Relaxed crystal structures

Sc2SeS2 (Fddd), relaxed in HSE06:
{"group": "Fddd", "origin": 2, "cell": {"a": 10.81, "b": 7.417, "c": 22.258}, "sites": [["Sc", "16g", 0.125, 0.125, 0.0396], ["Sc", "16g", 0.125, 0.125, 0.3778], ["Se", "16f", 0.125, 0.3816, 0.125], ["S", "32h", 0.3624, 0.1343, 0.0451]]}

DyTaO4 (P2/c), relaxed in HSE06:
{"group": "P2/c", "cell": {"a": 5.112, "b": 5.461, "c": 5.295, "beta": 96.58}, "sites": [["Dy", "2e", 0, 0.2326, 0.25], ["Ta", "2f", 0.5, 0.6929, 0.25], ["O", "4g", 0.2504, 0.0863, 0.6009], ["O", "4g", 0.2697, 0.4359, 0.9953]]}

Tb2TeS2 (Immm), relaxed in HSE06:
{"group": "Immm", "cell": {"a": 4.213, "b": 5.359, "c": 13.565}, "sites": [["Tb", "4i", 0, 0, 0.1657], ["Te", "2b", 0, 0.5, 0.5], ["S", "4j", 0.5, 0, 0.2944]]}

Tb2TeS2 (Pnma), relaxed in HSE06:
{"group": "Pnma", "cell": {"a": 11.358, "b": 3.932, "c": 10.89}, "sites": [["Tb", "4c", 0.9911, 0.25, 0.3248], ["Tb", "4c", 0.3152, 0.25, 0.4786], ["S", "4c", 0.0414, 0.25, 0.8696], ["S", "4c", 0.8829, 0.25, 0.557], ["Te", "4c", 0.2269, 0.25, 0.1935]]}
